Relaxed structures: Fd-3m ZrW2(110) on Pmc21 AlGaN2(100) [wurtzite (11-20)]

2 cells of ZrW2(110) on 3 of AlGaN2(100), with [1-10] along [010]; the film is strained by +1.1% and +0.3% in the plane and −0.4% along its normal. The learned potential PET-MAD placed the film on the substrate, for up to three pairs of terminations. DFT then relaxed up to 6 Å on each side of the interface, with the rest of the substrate held and the rest of the film rigid, and the same atoms of each slab alone.

The interface (36 Al, 36 Ga, 72 N, 40 W and 20 Zr atoms), relaxed in r2SCAN+rVV10:
204
Lattice="0 5.4351 0 -15.2632 0 0 0 0 44.8" pbc="T T F"
N -12.029 1.844 7.184
N -6.941 1.844 7.184
N -1.853 1.844 7.184
N -14.574 3.591 7.185
N -9.486 3.591 7.185
N -4.398 3.591 7.185
Al -10.269 1.993 7.396
Al -5.181 1.993 7.396
Al -0.094 1.993 7.396
Al -12.814 3.441 7.399
Al -7.726 3.441 7.399
Al -2.639 3.441 7.399
Ga -12.71 0.9 8.701
Ga -7.622 0.9 8.701
Ga -2.534 0.9 8.701
Ga -15.253 4.534 8.702
Ga -10.166 4.534 8.702
Ga -5.078 4.534 8.702
N -14.666 0.937 8.752
N -9.578 0.937 8.752
N -4.49 0.937 8.752
N -12.123 4.497 8.754
N -7.035 4.497 8.754
N -1.947 4.497 8.754
Al -15.261 1.819 10.343
N -12.069 1.841 10.318
Al -10.173 1.819 10.343
N -6.981 1.841 10.318
Al -5.085 1.819 10.343
N -1.893 1.841 10.318
N -14.613 3.593 10.318
Al -12.718 3.615 10.344
N -9.526 3.593 10.318
Al -7.63 3.615 10.344
N -4.438 3.593 10.318
Al -2.542 3.615 10.344
N -14.675 0.94 11.896
Ga -12.716 0.913 11.892
N -9.587 0.94 11.896
Ga -7.629 0.913 11.892
N -4.5 0.94 11.896
Ga -2.541 0.913 11.892
Ga -15.26 4.521 11.892
N -12.131 4.494 11.896
Ga -10.172 4.521 11.892
N -7.043 4.494 11.896
Ga -5.084 4.521 11.892
N -1.956 4.494 11.896
Al -10.176 1.816 13.461
Al -5.088 1.816 13.461
Al 0 1.816 13.461
N -12.064 1.854 13.461
N -6.976 1.854 13.461
N -1.889 1.854 13.461
N -14.608 3.581 13.461
Al -12.72 3.619 13.461
N -9.52 3.581 13.461
Al -7.632 3.619 13.461
N -4.433 3.581 13.461
Al -2.544 3.619 13.461
N -14.683 0.944 15.032
Ga -12.722 0.915 15.032
N -9.595 0.944 15.032
Ga -7.634 0.915 15.032
N -4.507 0.944 15.032
Ga -2.546 0.915 15.032
N -12.139 4.491 15.032
Ga -10.178 4.52 15.032
N -7.051 4.491 15.032
Ga -5.09 4.52 15.032
N -1.963 4.491 15.032
Ga -0.002 4.52 15.032
Al -10.176 1.816 16.603
Al -5.088 1.816 16.603
Al 0 1.816 16.603
N -12.064 1.854 16.603
N -6.976 1.854 16.603
N -1.889 1.854 16.603
N -14.608 3.581 16.603
Al -12.72 3.619 16.603
N -9.52 3.581 16.603
Al -7.632 3.619 16.603
N -4.433 3.581 16.603
Al -2.544 3.619 16.603
N -14.683 0.944 18.173
Ga -12.722 0.915 18.173
N -9.595 0.944 18.173
Ga -7.634 0.915 18.173
N -4.507 0.944 18.173
Ga -2.546 0.915 18.173
N -12.139 4.491 18.173
Ga -10.178 4.52 18.173
N -7.051 4.491 18.173
Ga -5.09 4.52 18.173
N -1.963 4.491 18.173
Ga -0.002 4.52 18.173
Al -5.103 1.842 19.724
Al -0.008 1.799 19.722
N -1.894 1.868 19.734
Al -12.735 3.593 19.724
N -9.525 3.567 19.734
Al -7.639 3.636 19.722
N -12.064 1.828 19.759
Al -10.17 1.795 19.767
N -6.994 1.872 19.758
N -14.626 3.564 19.758
N -4.432 3.607 19.759
Al -2.538 3.64 19.767
N -14.668 0.863 21.243
N -7.037 4.572 21.244
Ga -12.714 0.867 21.325
N -4.514 0.984 21.282
Ga -2.571 0.957 21.3
N -12.146 4.451 21.283
Ga -10.202 4.478 21.301
Ga -5.082 4.569 21.325
N -9.596 0.892 21.35
Ga -7.64 0.966 21.376
N -1.965 4.543 21.351
Ga -0.008 4.469 21.376
Al -0.042 1.739 22.725
Al -7.674 3.696 22.726
Al -5.085 1.915 22.802
N -1.893 1.96 22.812
Al -12.717 3.521 22.802
N -9.525 3.476 22.812
N -12.043 1.767 22.926
N -6.946 1.998 22.89
N -14.578 3.437 22.89
N -4.412 3.668 22.926
Al -10.162 1.699 22.964
Al -2.531 3.736 22.965
N -14.69 0.974 24.321
N -4.445 1.005 24.311
N -12.076 4.431 24.312
N -7.058 4.459 24.325
Ga -12.748 0.793 24.545
Ga -2.531 1.233 24.476
Ga -10.162 4.202 24.476
Ga -5.117 4.643 24.545
N -9.641 0.765 24.573
N -2.009 4.67 24.574
Ga -7.079 2.371 24.893
Ga -14.712 3.062 24.894
W -0.58 0.012 25.581
W -8.213 5.425 25.583
W -4.511 2.378 25.809
W -12.144 3.057 25.809
Zr -1.655 2.622 27.049
Zr -9.287 2.815 27.05
Zr -11.208 0.095 27.138
W -6.436 1.296 27.131
W -14.001 1.391 27.143
W -6.37 4.046 27.142
W -14.068 4.141 27.131
Zr -3.576 5.342 27.138
W -0.719 0.01 28.381
W -12.142 2.744 28.442
W -4.51 2.693 28.442
W -8.35 5.427 28.381
W -2.603 1.34 29.744
W -10.218 1.376 29.746
Zr -15.016 2.717 29.746
Zr -7.384 2.721 29.745
W -10.235 4.097 29.744
W -2.587 4.06 29.746
Zr -13.109 0.023 29.763
Zr -5.477 5.414 29.762
W -8.327 0.002 31.095
W -0.695 0.002 31.095
W -12.141 2.718 31.094
W -4.51 2.718 31.094
Zr -11.187 0.001 32.435
Zr -3.555 0.001 32.435
W -14.05 1.359 32.434
W -6.418 1.359 32.434
Zr -9.28 2.718 32.433
Zr -1.649 2.718 32.433
W -14.05 4.076 32.433
W -6.418 4.076 32.433
W -8.327 0.001 33.759
W -0.695 0.001 33.759
W -12.136 2.719 33.757
W -4.505 2.719 33.757
W -10.23 1.359 35.14
W -2.598 1.359 35.14
Zr -14.974 2.715 35.116
Zr -7.343 2.715 35.116
W -10.232 4.076 35.14
W -2.6 4.076 35.14
Zr -13.121 5.433 35.115
Zr -5.489 5.433 35.115
W -8.323 0.001 36.514
W -0.691 0.001 36.514
W -12.132 2.72 36.508
W -4.501 2.72 36.508
Zr -11.236 0.002 37.596
Zr -3.604 0.002 37.596
W -14.044 1.362 37.634
W -6.413 1.362 37.634
Zr -9.224 2.719 37.596
Zr -1.592 2.719 37.596
W -14.042 4.075 37.635
W -6.411 4.075 37.635

The strained slab of Fd-3m ZrW2(110) alone (40 W and 20 Zr atoms), relaxed in r2SCAN+rVV10:
60
Lattice="0 5.4351 0 -15.2632 0 0 0 0 25.6" pbc="T T F"
W -8.398 0.006 6.944
W -0.767 0.007 6.944
W -12.108 2.722 6.944
W -4.476 2.723 6.944
W -14.068 1.366 8.04
W -6.436 1.366 8.041
W -14.07 4.084 8.041
W -6.438 4.083 8.04
Zr -11.203 0.006 8.136
Zr -3.571 0.006 8.136
Zr -9.303 2.724 8.136
Zr -1.672 2.724 8.136
W -8.353 0.007 9.409
W -0.721 0.007 9.409
W -12.154 2.725 9.409
W -4.523 2.724 9.409
Zr -13.122 0.007 10.745
Zr -5.49 0.007 10.745
Zr -15.016 2.725 10.745
Zr -7.385 2.725 10.745
W -10.254 1.367 10.788
W -2.623 1.367 10.788
W -10.253 4.084 10.788
W -2.621 4.084 10.788
W -8.346 0.009 12.1
W -0.715 0.009 12.1
W -12.161 2.725 12.099
W -4.529 2.725 12.099
Zr -11.206 0.008 13.439
Zr -3.574 0.008 13.439
W -14.069 1.366 13.438
W -6.438 1.366 13.438
Zr -9.3 2.726 13.438
Zr -1.668 2.726 13.438
W -14.069 4.083 13.437
W -6.437 4.083 13.437
W -8.346 0.008 14.763
W -0.715 0.008 14.763
W -12.156 2.726 14.762
W -4.524 2.726 14.762
Zr -13.14 0.005 16.119
Zr -5.508 0.005 16.119
W -10.249 1.366 16.145
W -2.618 1.366 16.145
Zr -14.994 2.723 16.121
Zr -7.362 2.723 16.121
W -10.251 4.083 16.145
W -2.619 4.083 16.145
W -8.342 0.008 17.519
W -0.711 0.008 17.519
W -12.152 2.727 17.512
W -4.52 2.727 17.512
Zr -11.255 0.009 18.6
Zr -3.623 0.009 18.6
W -14.064 1.369 18.639
W -6.432 1.369 18.639
Zr -9.243 2.726 18.601
Zr -1.611 2.726 18.601
W -14.062 4.082 18.639
W -6.43 4.082 18.639

The interface (36 Al, 36 Ga, 72 N, 40 W and 20 Zr atoms), relaxed in r2SCAN+rVV10:
204
Lattice="0 5.4351 0 -15.2632 0 0 0 0 44.8" pbc="T T F"
N -12.029 1.844 6.879
N -6.941 1.844 6.879
N -1.853 1.844 6.879
N -14.574 3.591 6.879
N -9.486 3.591 6.879
N -4.398 3.591 6.879
Al -10.269 1.993 7.091
Al -5.181 1.993 7.091
Al -0.094 1.993 7.091
Al -12.814 3.441 7.094
Al -7.726 3.441 7.094
Al -2.639 3.441 7.094
N -14.666 0.937 8.447
Ga -12.71 0.9 8.395
N -9.578 0.937 8.447
Ga -7.622 0.9 8.395
N -4.49 0.937 8.447
Ga -2.534 0.9 8.395
Ga -15.253 4.534 8.396
N -12.123 4.497 8.449
Ga -10.166 4.534 8.396
N -7.035 4.497 8.449
Ga -5.078 4.534 8.396
N -1.947 4.497 8.449
Al -15.261 1.819 10.037
N -12.069 1.841 10.013
Al -10.173 1.819 10.037
N -6.981 1.841 10.013
Al -5.085 1.819 10.037
N -1.893 1.841 10.013
N -14.613 3.593 10.013
Al -12.718 3.615 10.038
N -9.526 3.593 10.013
Al -7.63 3.615 10.038
N -4.438 3.593 10.013
Al -2.542 3.615 10.038
N -14.675 0.94 11.591
Ga -12.716 0.913 11.587
N -9.587 0.94 11.591
Ga -7.629 0.913 11.587
N -4.5 0.94 11.591
Ga -2.541 0.913 11.587
Ga -15.26 4.521 11.587
N -12.131 4.494 11.591
Ga -10.172 4.521 11.587
N -7.043 4.494 11.591
Ga -5.084 4.521 11.587
N -1.956 4.494 11.591
Al -10.176 1.816 13.156
Al -5.088 1.816 13.156
Al 0 1.816 13.156
N -12.064 1.854 13.156
N -6.976 1.854 13.156
N -1.889 1.854 13.156
N -14.608 3.581 13.156
Al -12.72 3.619 13.156
N -9.52 3.581 13.156
Al -7.632 3.619 13.156
N -4.433 3.581 13.156
Al -2.544 3.619 13.156
N -14.683 0.944 14.726
Ga -12.722 0.915 14.726
N -9.595 0.944 14.726
Ga -7.634 0.915 14.726
N -4.507 0.944 14.726
Ga -2.546 0.915 14.726
N -12.139 4.491 14.726
Ga -10.178 4.52 14.726
N -7.051 4.491 14.726
Ga -5.09 4.52 14.726
N -1.963 4.491 14.726
Ga -0.002 4.52 14.726
Al -10.176 1.816 16.297
Al -5.088 1.816 16.297
Al 0 1.816 16.297
N -12.064 1.854 16.297
N -6.976 1.854 16.297
N -1.889 1.854 16.297
N -14.608 3.581 16.297
Al -12.72 3.619 16.297
N -9.52 3.581 16.297
Al -7.632 3.619 16.297
N -4.433 3.581 16.297
Al -2.544 3.619 16.297
N -14.683 0.944 17.868
Ga -12.722 0.915 17.868
N -9.595 0.944 17.868
Ga -7.634 0.915 17.868
N -4.507 0.944 17.868
Ga -2.546 0.915 17.868
N -12.139 4.491 17.868
Ga -10.178 4.52 17.868
N -7.051 4.491 17.868
Ga -5.09 4.52 17.868
N -1.963 4.491 17.868
Ga -0.002 4.52 17.868
Al -15.261 1.845 19.443
Al -10.18 1.836 19.424
Al -5.097 1.772 19.44
N -1.889 1.836 19.439
N -12.071 1.898 19.425
N -4.439 3.537 19.425
N -9.521 3.599 19.439
Al -7.629 3.59 19.443
Al -2.548 3.599 19.424
Al -12.729 3.663 19.44
N -6.987 1.812 19.463
N -14.619 3.623 19.463
Ga -7.645 0.834 21.032
N -4.511 0.831 20.964
Ga -2.554 0.877 21
N -14.674 1.028 21.037
Ga -12.721 1.019 21.022
N -9.594 0.966 20.984
N -7.043 4.407 21.037
Ga -5.089 4.416 21.022
N -1.962 4.47 20.984
N -12.143 4.605 20.964
Ga -10.186 4.559 21
Ga -0.013 4.601 21.032
Al -10.148 1.89 22.529
N -12.024 2.088 22.525
N -4.392 3.347 22.525
Al -2.516 3.545 22.529
Al -5.125 1.604 22.554
N -7.005 1.702 22.645
N -1.872 1.797 22.566
Al -15.252 1.937 22.606
Al -7.62 3.498 22.606
N -9.503 3.638 22.566
N -14.637 3.733 22.645
Al -12.757 3.831 22.554
N -4.578 0.593 24.012
N -9.55 0.954 24.027
N -1.919 4.481 24.027
N -12.209 4.842 24.012
Ga -2.624 0.948 24.149
Ga -10.256 4.487 24.149
N -14.579 1.209 24.179
Ga -12.584 1.376 24.185
Ga -4.952 4.06 24.184
N -6.948 4.226 24.179
Ga -7.533 0.664 24.304
Ga -15.165 4.772 24.304
W -9.762 1.283 25.949
W -2.131 4.152 25.949
Zr -14.717 2.321 26.019
Zr -7.086 3.114 26.019
Zr -4.947 0.502 26.092
Zr -12.579 4.933 26.092
W -2.142 1.529 26.568
W -9.774 3.906 26.568
W -11.789 2.452 27.259
W -4.158 2.983 27.259
W -7.891 0.146 27.379
W -0.26 5.29 27.379
W -13.634 1.218 28.722
W -5.99 1.51 28.739
W -13.622 3.925 28.739
W -6.002 4.218 28.722
Zr -3.159 0.043 28.802
Zr -8.831 2.693 28.828
Zr -1.2 2.742 28.828
Zr -10.79 5.393 28.802
W -7.899 0.028 30.096
W -11.725 2.658 30.075
W -4.094 2.777 30.075
W -0.268 5.407 30.096
Zr -12.677 0.001 31.434
Zr -5.046 0.001 31.434
W -9.815 1.358 31.433
W -2.183 1.358 31.433
Zr -14.583 2.718 31.435
Zr -6.952 2.718 31.435
W -9.815 4.076 31.434
W -2.184 4.076 31.434
W -7.908 0.001 32.775
W -0.276 0.001 32.775
W -11.722 2.717 32.773
W -4.091 2.717 32.773
W -13.63 1.357 34.106
W -5.998 1.357 34.106
Zr -8.861 2.715 34.149
Zr -1.23 2.715 34.149
W -13.628 4.074 34.105
W -5.997 4.074 34.105
Zr -10.766 5.433 34.149
Zr -3.135 5.433 34.149
W -11.733 2.716 35.459
W -4.101 2.716 35.459
W -7.892 5.434 35.46
W -0.26 5.434 35.46
Zr -14.587 2.715 36.735
Zr -6.955 2.715 36.735
Zr -12.67 5.433 36.734
Zr -5.039 5.433 36.734
W -9.811 1.349 36.856
W -2.179 1.349 36.856
W -9.818 4.067 36.859
W -2.186 4.067 36.859
W -11.801 2.712 37.913
W -4.169 2.712 37.913
W -7.826 5.428 37.912
W -0.194 5.428 37.912

The strained slab of Fd-3m ZrW2(110) alone (40 W and 20 Zr atoms), relaxed in r2SCAN+rVV10:
60
Lattice="0 5.4351 0 -15.2632 0 0 0 0 25.6" pbc="T T F"
Zr -12.651 0 6.939
Zr -5.019 0 6.939
Zr -14.691 2.718 6.939
Zr -7.06 2.718 6.939
W -9.855 1.359 6.965
W -2.223 1.359 6.965
W -9.856 4.076 6.965
W -2.224 4.076 6.965
W -7.961 0 8.137
W -0.33 0 8.137
W -11.749 2.718 8.137
W -4.118 2.718 8.137
Zr -10.791 0 9.492
Zr -3.159 0 9.492
W -13.671 1.359 9.471
W -6.039 1.359 9.471
Zr -8.92 2.718 9.492
Zr -1.288 2.718 9.492
W -13.671 4.077 9.471
W -6.04 4.077 9.471
W -7.941 0 10.842
W -0.31 0 10.842
W -11.769 2.718 10.842
W -4.138 2.718 10.842
Zr -12.718 0.001 12.161
Zr -5.086 0.001 12.161
W -9.855 1.359 12.16
W -2.224 1.359 12.16
Zr -14.624 2.718 12.162
Zr -6.992 2.718 12.162
W -9.856 4.076 12.161
W -2.224 4.076 12.161
W -7.948 0.002 13.501
W -0.317 0.002 13.501
W -11.763 2.718 13.5
W -4.131 2.718 13.5
W -13.67 1.357 14.833
W -6.038 1.357 14.833
W -13.668 4.074 14.832
W -6.037 4.074 14.832
Zr -8.902 2.716 14.876
Zr -1.27 2.716 14.876
Zr -10.807 5.433 14.876
Zr -3.175 5.433 14.876
W -11.773 2.716 16.186
W -4.142 2.716 16.186
W -7.932 5.434 16.187
W -0.301 5.434 16.187
Zr -14.627 2.715 17.462
Zr -6.995 2.715 17.462
Zr -12.711 5.434 17.461
Zr -5.079 5.434 17.461
W -9.851 1.349 17.583
W -2.219 1.349 17.583
W -9.858 4.068 17.586
W -2.226 4.068 17.586
W -11.841 2.712 18.639
W -4.21 2.712 18.639
W -7.866 5.428 18.639
W -0.234 5.428 18.639

The interface (36 Al, 36 Ga, 72 N, 40 W and 20 Zr atoms), relaxed in r2SCAN+rVV10:
204
Lattice="0 5.4351 0 -15.2632 0 0 0 0 44.8" pbc="T T F"
N -12.029 1.844 6.771
N -6.941 1.844 6.771
N -1.853 1.844 6.771
N -14.574 3.591 6.771
N -9.486 3.591 6.771
N -4.398 3.591 6.771
Al -10.269 1.993 6.982
Al -5.181 1.993 6.982
Al -0.094 1.993 6.982
Al -12.814 3.441 6.986
Al -7.726 3.441 6.986
Al -2.639 3.441 6.986
N -14.666 0.937 8.339
Ga -12.71 0.9 8.287
N -9.578 0.937 8.339
Ga -7.622 0.9 8.287
N -4.49 0.937 8.339
Ga -2.534 0.9 8.287
Ga -15.253 4.534 8.288
N -12.123 4.497 8.341
Ga -10.166 4.534 8.288
N -7.035 4.497 8.341
Ga -5.078 4.534 8.288
N -1.947 4.497 8.341
Al -15.261 1.819 9.929
N -12.069 1.841 9.905
Al -10.173 1.819 9.929
N -6.981 1.841 9.905
Al -5.085 1.819 9.929
N -1.893 1.841 9.905
N -14.613 3.593 9.905
Al -12.718 3.615 9.93
N -9.526 3.593 9.905
Al -7.63 3.615 9.93
N -4.438 3.593 9.905
Al -2.542 3.615 9.93
N -14.675 0.94 11.482
Ga -12.716 0.913 11.479
N -9.587 0.94 11.482
Ga -7.629 0.913 11.479
N -4.5 0.94 11.482
Ga -2.541 0.913 11.479
Ga -15.26 4.521 11.479
N -12.131 4.494 11.483
Ga -10.172 4.521 11.479
N -7.043 4.494 11.483
Ga -5.084 4.521 11.479
N -1.956 4.494 11.483
Al -10.176 1.816 13.048
Al -5.088 1.816 13.048
Al 0 1.816 13.048
N -12.064 1.854 13.048
N -6.976 1.854 13.048
N -1.889 1.854 13.048
N -14.608 3.581 13.048
Al -12.72 3.619 13.048
N -9.52 3.581 13.048
Al -7.632 3.619 13.048
N -4.433 3.581 13.048
Al -2.544 3.619 13.048
N -14.683 0.944 14.618
Ga -12.722 0.915 14.618
N -9.595 0.944 14.618
Ga -7.634 0.915 14.618
N -4.507 0.944 14.618
Ga -2.546 0.915 14.618
N -12.139 4.491 14.618
Ga -10.178 4.52 14.618
N -7.051 4.491 14.618
Ga -5.09 4.52 14.618
N -1.963 4.491 14.618
Ga -0.002 4.52 14.618
Al -10.176 1.816 16.189
Al -5.088 1.816 16.189
Al 0 1.816 16.189
N -12.064 1.854 16.189
N -6.976 1.854 16.189
N -1.889 1.854 16.189
N -14.608 3.581 16.189
Al -12.72 3.619 16.189
N -9.52 3.581 16.189
Al -7.632 3.619 16.189
N -4.433 3.581 16.189
Al -2.544 3.619 16.189
N -14.683 0.944 17.76
Ga -12.722 0.915 17.76
N -9.595 0.944 17.76
Ga -7.634 0.915 17.76
N -4.507 0.944 17.76
Ga -2.546 0.915 17.76
N -12.139 4.491 17.76
Ga -10.178 4.52 17.76
N -7.051 4.491 17.76
Ga -5.09 4.52 17.76
N -1.963 4.491 17.76
Ga -0.002 4.52 17.76
Al -15.256 1.82 19.347
N -12.075 1.841 19.341
Al -10.184 1.812 19.308
N -6.977 1.845 19.333
Al -5.089 1.821 19.335
N -1.885 1.864 19.317
N -14.609 3.59 19.333
Al -12.721 3.614 19.335
N -9.517 3.572 19.317
Al -7.624 3.615 19.347
N -4.444 3.594 19.341
Al -2.553 3.623 19.308
N -9.583 0.915 20.841
N -1.951 4.521 20.84
Ga -12.737 0.898 20.927
Ga -7.625 0.907 20.913
Ga -2.544 0.927 20.871
N -14.691 0.951 20.939
N -4.492 0.955 20.903
Ga -15.257 4.528 20.913
N -12.124 4.481 20.903
Ga -10.175 4.508 20.871
N -7.059 4.484 20.939
Ga -5.105 4.537 20.927
Al -10.194 1.781 22.365
N -1.887 1.902 22.441
N -9.518 3.534 22.442
Al -2.562 3.655 22.365
N -12.066 1.819 22.493
Al -5.063 1.846 22.479
N -6.932 1.852 22.452
N -14.564 3.584 22.452
Al -12.695 3.59 22.479
N -4.434 3.617 22.492
Al -15.25 1.827 22.553
Al -7.618 3.609 22.553
N -9.458 0.877 23.836
N -1.827 4.56 23.835
Ga -2.573 0.87 23.944
Ga -10.205 4.567 23.944
N -4.54 0.941 24.038
N -12.172 4.495 24.038
Ga -7.413 0.941 24.096
Ga -15.045 4.495 24.095
N -14.706 1.022 24.181
Ga -12.715 0.97 24.197
N -7.073 4.414 24.181
Ga -5.082 4.466 24.196
W -9.67 2.359 25.177
W -2.039 3.079 25.177
W -4.137 1.358 26.075
W -11.769 4.081 26.076
Zr -14.488 2.482 26.168
Zr -6.856 2.957 26.167
Zr -1.159 0.024 26.332
Zr -8.792 5.415 26.333
W -11.594 1.356 26.532
W -3.963 4.082 26.532
W -5.861 0.112 27.595
W -13.492 5.327 27.596
W -2.05 2.671 27.685
W -9.682 2.768 27.685
W -0.135 1.337 28.944
W -7.771 1.381 28.948
W -7.766 4.103 28.944
W -0.139 4.058 28.948
Zr -3.02 0.025 28.994
Zr -12.575 2.725 28.961
Zr -4.943 2.714 28.96
Zr -10.652 5.415 28.994
W -5.885 0.007 30.297
W -9.687 2.721 30.302
W -2.056 2.717 30.302
W -13.516 5.431 30.297
Zr -8.74 0.002 31.642
Zr -1.109 0.002 31.642
W -11.604 1.361 31.64
W -3.972 1.361 31.64
Zr -14.466 2.72 31.64
Zr -6.834 2.72 31.64
W -11.603 4.078 31.639
W -3.972 4.078 31.639
W -13.501 0.002 32.97
W -5.87 0.002 32.97
W -9.686 2.72 32.953
W -2.055 2.72 32.953
Zr -10.679 0 34.325
Zr -3.047 0 34.325
W -7.76 1.347 34.315
W -0.128 1.347 34.315
W -7.762 4.089 34.318
W -0.131 4.089 34.318
Zr -12.56 2.716 34.353
Zr -4.929 2.716 34.353
W -9.689 2.72 35.586
W -2.057 2.72 35.586
W -13.514 0 35.762
W -5.883 0 35.762
Zr -8.832 0 36.858
Zr -1.2 0 36.858
Zr -14.551 2.72 36.867
Zr -6.919 2.72 36.867
W -11.63 1.337 36.951
W -3.998 1.337 36.951
W -11.625 4.099 36.96
W -3.994 4.099 36.96
W -9.741 2.72 38.032
W -2.11 2.72 38.032

The strained slab of Fd-3m ZrW2(110) alone (40 W and 20 Zr atoms), relaxed in r2SCAN+rVV10:
60
Lattice="0 5.4351 0 -15.2632 0 0 0 0 25.92" pbc="T T F"
W -9.7 2.723 6.523
W -2.069 2.723 6.523
W -11.613 1.355 7.63
W -3.981 1.355 7.63
W -11.613 4.091 7.631
W -3.981 4.091 7.631
Zr -8.831 0.005 7.697
Zr -1.199 0.005 7.697
Zr -14.48 2.723 7.661
Zr -6.849 2.723 7.661
W -13.452 0.006 8.89
W -5.82 0.006 8.89
W -9.689 2.723 8.995
W -2.057 2.723 8.995
Zr -10.645 0.005 10.288
Zr -3.014 0.005 10.288
W -7.752 1.361 10.283
W -0.12 1.361 10.283
Zr -12.534 2.723 10.268
Zr -4.902 2.723 10.267
W -7.752 4.085 10.282
W -0.12 4.085 10.283
W -13.483 0.005 11.624
W -5.851 0.005 11.624
W -9.664 2.723 11.642
W -2.033 2.723 11.642
Zr -8.708 0.005 12.963
Zr -1.076 0.005 12.963
W -11.571 1.364 12.962
W -3.94 1.364 12.962
Zr -14.433 2.723 12.962
Zr -6.802 2.723 12.962
W -11.571 4.081 12.961
W -3.939 4.081 12.961
W -13.469 0.005 14.292
W -5.837 0.005 14.292
W -9.654 2.723 14.274
W -2.022 2.723 14.274
Zr -10.646 0.003 15.647
Zr -3.015 0.003 15.647
W -7.728 1.35 15.637
W -0.096 1.35 15.637
W -7.73 4.092 15.639
W -0.098 4.092 15.639
Zr -12.528 2.719 15.674
Zr -4.896 2.719 15.674
W -9.656 2.723 16.907
W -2.025 2.723 16.907
W -13.482 0.004 17.084
W -5.85 0.004 17.084
Zr -8.799 0.003 18.18
Zr -1.167 0.003 18.18
Zr -14.518 2.723 18.189
Zr -6.887 2.723 18.189
W -11.597 1.34 18.273
W -3.966 1.34 18.273
W -11.593 4.102 18.281
W -3.961 4.102 18.281
W -9.709 2.723 19.354
W -2.077 2.723 19.354
